Relaxed structures from a DFT study of AlHBr adsorbed on Al-terminated γ-TiAl(110)

They can include metastable forms and reference structures, such as a clean host or a free molecule. Learned potentials proposed many of the starting structures, and made any amorphous part.

A slab (Al49BrHTi36), relaxed in rev-vdW-DF2 with the first 48 atoms held:
87
Lattice="12.1905 0 0 -4.0635 11.2331 0 0 0 25" pbc="T T F"
Al 0 1.404 6
Al 4.064 1.404 6
Al 8.127 1.404 6
Al 0 4.212 6
Al 4.064 4.212 6
Al 8.127 4.212 6
Al 0 7.021 6
Al 4.064 7.021 6
Al 8.127 7.021 6
Al 0 9.829 6
Al 4.064 9.829 6
Al 8.127 9.829 6
Ti 2.032 0 7.404
Ti 6.095 0 7.404
Ti 10.159 0 7.404
Ti 2.032 2.808 7.404
Ti 6.095 2.808 7.404
Ti 10.159 2.808 7.404
Ti -2.032 5.617 7.404
Ti 2.032 5.617 7.404
Ti 6.095 5.617 7.404
Ti -2.032 8.425 7.404
Ti 2.032 8.425 7.404
Ti 6.095 8.425 7.404
Al 0 1.404 8.808
Al 4.064 1.404 8.808
Al 8.127 1.404 8.808
Al 0 4.212 8.808
Al 4.064 4.212 8.808
Al 8.127 4.212 8.808
Al 0 7.021 8.808
Al 4.064 7.021 8.808
Al 8.127 7.021 8.808
Al 0 9.829 8.808
Al 4.064 9.829 8.808
Al 8.127 9.829 8.808
Ti 2.032 0 10.212
Ti 6.095 0 10.212
Ti 10.159 0 10.212
Ti 2.032 2.808 10.212
Ti 6.095 2.808 10.212
Ti 10.159 2.808 10.212
Ti -2.032 5.617 10.212
Ti 2.032 5.617 10.212
Ti 6.095 5.617 10.212
Ti -2.032 8.425 10.212
Ti 2.032 8.425 10.212
Ti 6.095 8.425 10.212
Al -0.001 1.414 11.624
Al 8.129 1.408 11.637
Al 0 4.224 11.629
Al 4.065 4.205 11.641
Al 8.122 4.206 11.643
Al 0 7.032 11.635
Al 4.067 7.019 11.637
Al 8.125 7.013 11.637
Al 0.004 9.838 11.639
Al 4.072 9.828 11.63
Al 8.124 9.82 11.625
Al 4.058 1.401 11.654
Ti 1.973 0.005 13.044
Ti 10.192 -0.001 13.026
Ti 10.178 2.82 13.043
Ti -2.024 5.629 13.046
Ti 2.022 5.637 13.038
Ti 2.055 8.442 13.04
Ti 6.101 8.414 13.044
Ti 6.121 0.003 13.057
Ti 2.006 2.819 13.054
Ti 6.097 2.774 13.097
Ti 6.091 5.59 13.057
Ti -2.046 8.436 13.054
Al -0.04 9.853 14.342
Al -0.006 1.415 14.375
Al 8.235 1.407 14.371
Al 0.001 4.233 14.366
Al 4.038 4.227 14.359
Al 8.145 4.208 14.375
Al 0 7.049 14.364
Al 4.068 7.028 14.367
Al 8.124 7.011 14.363
Al 4.123 9.832 14.362
Al 8.112 9.823 14.367
Al 3.859 1.444 14.524
Al 5.938 0.377 15.627
H 4.487 1.297 16.148
Br 2.764 11.12 17.697

A slab (Al49BrHTi36), relaxed in rev-vdW-DF2 with the first 48 atoms held:
87
Lattice="12.1905 0 0 -4.0635 11.2331 0 0 0 25" pbc="T T F"
Al 0 1.404 6
Al 4.064 1.404 6
Al 8.127 1.404 6
Al 0 4.212 6
Al 4.064 4.212 6
Al 8.127 4.212 6
Al 0 7.021 6
Al 4.064 7.021 6
Al 8.127 7.021 6
Al 0 9.829 6
Al 4.064 9.829 6
Al 8.127 9.829 6
Ti 2.032 0 7.404
Ti 6.095 0 7.404
Ti 10.159 0 7.404
Ti 2.032 2.808 7.404
Ti 6.095 2.808 7.404
Ti 10.159 2.808 7.404
Ti -2.032 5.617 7.404
Ti 2.032 5.617 7.404
Ti 6.095 5.617 7.404
Ti -2.032 8.425 7.404
Ti 2.032 8.425 7.404
Ti 6.095 8.425 7.404
Al 0 1.404 8.808
Al 4.064 1.404 8.808
Al 8.127 1.404 8.808
Al 0 4.212 8.808
Al 4.064 4.212 8.808
Al 8.127 4.212 8.808
Al 0 7.021 8.808
Al 4.064 7.021 8.808
Al 8.127 7.021 8.808
Al 0 9.829 8.808
Al 4.064 9.829 8.808
Al 8.127 9.829 8.808
Ti 2.032 0 10.212
Ti 6.095 0 10.212
Ti 10.159 0 10.212
Ti 2.032 2.808 10.212
Ti 6.095 2.808 10.212
Ti 10.159 2.808 10.212
Ti -2.032 5.617 10.212
Ti 2.032 5.617 10.212
Ti 6.095 5.617 10.212
Ti -2.032 8.425 10.212
Ti 2.032 8.425 10.212
Ti 6.095 8.425 10.212
Al -0.002 1.397 11.637
Al 4.064 1.416 11.635
Al 8.131 1.403 11.637
Al -0.003 4.204 11.625
Al 4.067 4.221 11.639
Al 8.136 4.212 11.631
Al 0 7.031 11.625
Al 8.128 7.025 11.638
Al 0 9.841 11.629
Al 4.065 9.822 11.64
Al 8.122 9.823 11.643
Al 4.058 7.018 11.653
Ti 2.04 0.013 13.046
Ti 6.086 0.022 13.038
Ti 6.118 2.827 13.041
Ti 10.165 2.8 13.044
Ti -1.998 5.617 13.027
Ti 1.974 5.623 13.043
Ti -2.012 8.437 13.044
Ti 2.017 2.82 13.054
Ti 6.119 5.62 13.058
Ti 2.008 8.437 13.054
Ti 6.096 8.392 13.097
Ti 6.091 11.208 13.057
Al 4.022 4.238 14.343
Al -0.003 1.397 14.363
Al 4.064 1.434 14.363
Al 8.132 1.414 14.367
Al -0.014 4.209 14.367
Al 8.187 4.219 14.362
Al -0.005 7.033 14.375
Al 8.233 7.025 14.371
Al 4.038 9.845 14.359
Al 8.144 9.826 14.376
Al 0.001 9.851 14.366
Al 3.86 7.062 14.523
Al 5.936 5.991 15.628
H 4.487 6.912 16.147
Br 6.823 5.497 17.698

A slab (Al49BrHTi36), relaxed in rev-vdW-DF2 with the first 48 atoms held:
87
Lattice="12.1905 0 0 -4.0635 11.2331 0 0 0 25" pbc="T T F"
Al 0 1.404 6
Al 4.064 1.404 6
Al 8.127 1.404 6
Al 0 4.212 6
Al 4.064 4.212 6
Al 8.127 4.212 6
Al 0 7.021 6
Al 4.064 7.021 6
Al 8.127 7.021 6
Al 0 9.829 6
Al 4.064 9.829 6
Al 8.127 9.829 6
Ti 2.032 0 7.404
Ti 6.095 0 7.404
Ti 10.159 0 7.404
Ti 2.032 2.808 7.404
Ti 6.095 2.808 7.404
Ti 10.159 2.808 7.404
Ti -2.032 5.617 7.404
Ti 2.032 5.617 7.404
Ti 6.095 5.617 7.404
Ti -2.032 8.425 7.404
Ti 2.032 8.425 7.404
Ti 6.095 8.425 7.404
Al 0 1.404 8.808
Al 4.064 1.404 8.808
Al 8.127 1.404 8.808
Al 0 4.212 8.808
Al 4.064 4.212 8.808
Al 8.127 4.212 8.808
Al 0 7.021 8.808
Al 4.064 7.021 8.808
Al 8.127 7.021 8.808
Al 0 9.829 8.808
Al 4.064 9.829 8.808
Al 8.127 9.829 8.808
Ti 2.032 0 10.212
Ti 6.095 0 10.212
Ti 10.159 0 10.212
Ti 2.032 2.808 10.212
Ti 6.095 2.808 10.212
Ti 10.159 2.808 10.212
Ti -2.032 5.617 10.212
Ti 2.032 5.617 10.212
Ti 6.095 5.617 10.212
Ti -2.032 8.425 10.212
Ti 2.032 8.425 10.212
Ti 6.095 8.425 10.212
Al 0.005 1.413 11.634
Al 4.064 1.393 11.644
Al 8.124 1.404 11.63
Al 0.005 4.226 11.64
Al 4.06 4.21 11.639
Al 8.124 4.202 11.628
Al -0.001 7.032 11.641
Al 4.064 7.016 11.632
Al 8.12 7.013 11.617
Al 4.066 9.827 11.635
Al 8.123 9.844 11.623
Al 0.007 9.818 11.657
Ti 10.155 0.012 13.04
Ti 6.089 2.786 13.047
Ti 10.166 2.817 13.036
Ti 6.116 5.599 13.035
Ti 10.126 5.622 13.038
Ti -2.115 8.431 13.039
Ti 6.128 8.429 13.011
Ti 2.031 2.821 13.056
Ti 2.03 5.642 13.069
Ti 2.091 8.422 13.086
Ti -2.045 11.227 13.064
Ti 2.055 11.206 13.075
Al 8.144 1.418 14.349
Al -0.091 7.025 14.333
Al -0.008 1.415 14.366
Al 4.059 1.387 14.379
Al -0.013 4.233 14.367
Al 4.079 4.213 14.369
Al 8.122 4.2 14.358
Al 4.163 7 14.35
Al 8.104 7.014 14.367
Al -0.055 9.802 14.372
Al 8.09 9.842 14.375
Al 4.197 9.842 14.499
Al 2.068 8.32 15.729
H 1.399 7.67 17.028
Br 3.802 9.75 17.001

A slab (Al49BrHTi36), relaxed in rev-vdW-DF2 with the first 48 atoms held:
87
Lattice="12.1905 0 0 -4.0635 11.2331 0 0 0 25" pbc="T T F"
Al 0 1.404 6
Al 4.064 1.404 6
Al 8.127 1.404 6
Al 0 4.212 6
Al 4.064 4.212 6
Al 8.127 4.212 6
Al 0 7.021 6
Al 4.064 7.021 6
Al 8.127 7.021 6
Al 0 9.829 6
Al 4.064 9.829 6
Al 8.127 9.829 6
Ti 2.032 0 7.404
Ti 6.095 0 7.404
Ti 10.159 0 7.404
Ti 2.032 2.808 7.404
Ti 6.095 2.808 7.404
Ti 10.159 2.808 7.404
Ti -2.032 5.617 7.404
Ti 2.032 5.617 7.404
Ti 6.095 5.617 7.404
Ti -2.032 8.425 7.404
Ti 2.032 8.425 7.404
Ti 6.095 8.425 7.404
Al 0 1.404 8.808
Al 4.064 1.404 8.808
Al 8.127 1.404 8.808
Al 0 4.212 8.808
Al 4.064 4.212 8.808
Al 8.127 4.212 8.808
Al 0 7.021 8.808
Al 4.064 7.021 8.808
Al 8.127 7.021 8.808
Al 0 9.829 8.808
Al 4.064 9.829 8.808
Al 8.127 9.829 8.808
Ti 2.032 0 10.212
Ti 6.095 0 10.212
Ti 10.159 0 10.212
Ti 2.032 2.808 10.212
Ti 6.095 2.808 10.212
Ti 10.159 2.808 10.212
Ti -2.032 5.617 10.212
Ti 2.032 5.617 10.212
Ti 6.095 5.617 10.212
Ti -2.032 8.425 10.212
Ti 2.032 8.425 10.212
Ti 6.095 8.425 10.212
Al 0.003 1.413 11.636
Al 4.064 1.411 11.63
Al 8.121 1.386 11.642
Al 0.001 4.215 11.639
Al 4.067 4.226 11.639
Al 8.124 4.196 11.629
Al -0.001 7.015 11.633
Al 4.069 7.033 11.64
Al 8.132 7.013 11.617
Al -0.005 9.826 11.633
Al 8.135 9.845 11.623
Al 4.054 9.818 11.657
Ti 2.046 0.017 13.04
Ti 2.042 2.839 13.045
Ti 6.094 2.789 13.044
Ti 10.149 2.795 13.049
Ti 6.13 5.619 13.037
Ti 10.128 5.598 13.038
Ti -2.064 8.429 13.013
Ti 6.18 8.433 13.039
Ti 2.044 5.646 13.067
Ti 1.973 8.421 13.085
Ti 1.993 11.205 13.071
Ti 6.113 11.223 13.067
Al -0.1 6.998 14.35
Al 4.16 7.025 14.335
Al 0.018 1.418 14.363
Al 4.049 1.426 14.357
Al 8.12 1.376 14.374
Al -0.016 4.218 14.362
Al 4.087 4.235 14.367
Al 8.122 4.191 14.365
Al 8.146 7.016 14.368
Al 4.113 9.8 14.37
Al 8.17 9.845 14.376
Al -0.132 9.841 14.501
Al 1.996 8.305 15.729
H 2.675 7.649 17.022
Br 0.269 9.742 17.004

A slab (Al49BrHTi36), relaxed in rev-vdW-DF2 with the first 48 atoms held:
87
Lattice="12.1905 0 0 -4.0635 11.2331 0 0 0 25" pbc="T T F"
Al 0 1.404 6
Al 4.064 1.404 6
Al 8.127 1.404 6
Al 0 4.212 6
Al 4.064 4.212 6
Al 8.127 4.212 6
Al 0 7.021 6
Al 4.064 7.021 6
Al 8.127 7.021 6
Al 0 9.829 6
Al 4.064 9.829 6
Al 8.127 9.829 6
Ti 2.032 0 7.404
Ti 6.095 0 7.404
Ti 10.159 0 7.404
Ti 2.032 2.808 7.404
Ti 6.095 2.808 7.404
Ti 10.159 2.808 7.404
Ti -2.032 5.617 7.404
Ti 2.032 5.617 7.404
Ti 6.095 5.617 7.404
Ti -2.032 8.425 7.404
Ti 2.032 8.425 7.404
Ti 6.095 8.425 7.404
Al 0 1.404 8.808
Al 4.064 1.404 8.808
Al 8.127 1.404 8.808
Al 0 4.212 8.808
Al 4.064 4.212 8.808
Al 8.127 4.212 8.808
Al 0 7.021 8.808
Al 4.064 7.021 8.808
Al 8.127 7.021 8.808
Al 0 9.829 8.808
Al 4.064 9.829 8.808
Al 8.127 9.829 8.808
Ti 2.032 0 10.212
Ti 6.095 0 10.212
Ti 10.159 0 10.212
Ti 2.032 2.808 10.212
Ti 6.095 2.808 10.212
Ti 10.159 2.808 10.212
Ti -2.032 5.617 10.212
Ti 2.032 5.617 10.212
Ti 6.095 5.617 10.212
Ti -2.032 8.425 10.212
Ti 2.032 8.425 10.212
Ti 6.095 8.425 10.212
Al 0.008 1.429 11.613
Al 4.052 1.396 11.638
Al 8.132 1.399 11.639
Al 0.011 4.244 11.637
Al 4.063 4.203 11.639
Al 8.118 4.188 11.635
Al 4.079 7.024 11.628
Al 8.111 7.002 11.617
Al -0.005 9.818 11.644
Al 4.074 9.835 11.633
Al 8.122 9.823 11.606
Al 0.002 7.034 11.652
Ti 10.243 0.016 13.011
Ti 2.009 2.837 13.045
Ti 10.208 2.831 13.043
Ti 6.095 5.571 13.037
Ti 10.106 5.615 13.036
Ti -2.121 8.412 13.034
Ti 6.121 8.424 13.024
Ti -2.109 11.226 13.02
Ti 2.026 11.215 13
Ti 6.075 2.753 13.085
Ti 2.076 5.673 13.085
Ti 2.083 8.436 13.11
Al 8.25 1.398 14.347
Al -0.103 7.039 14.349
Al -0.128 9.801 14.346
Al 0.01 1.434 14.366
Al 3.937 1.38 14.358
Al 4.071 4.192 14.38
Al 8.125 4.179 14.363
Al 0.003 4.271 14.357
H 2.363 7.043 14.399
Al 4.23 7.022 14.408
Al 8.098 6.994 14.362
Al 8.109 9.822 14.361
Al 4.22 9.852 14.358
Al 2.034 11.199 15.533
Br 2.046 11.207 17.818
